Relaxed structures from a DFT study of a free-standing 0.64 nm thick (100) film of TiN (Fm-3m); 3 atomic layers

They can include metastable forms, forms that only their symmetry keeps from distorting, and reference structures, such as a clean host or a free molecule. Many lattices were held, and may come from another functional.

A film (3 N and 3 Ti atoms), relaxed in PBEsol:
6
Lattice="2.9943 0 0 0 2.9943 0 0 0 19.2" pbc="T T F"
N 1.497 1.497 7.431
Ti 0 0 7.626
N 0 0 9.6
Ti 1.497 1.497 9.6
Ti 0 0 11.574
N 1.497 1.497 11.769

A film (3 N and 3 Ti atoms), relaxed in r2SCAN:
6
Lattice="2.9943 0 0 0 2.9943 0 0 0 19.2" pbc="T T F"
N 1.497 1.497 7.413
Ti 0 0 7.607
N 0 0 9.6
Ti 1.497 1.497 9.6
Ti 0 0 11.593
N 1.497 1.497 11.787
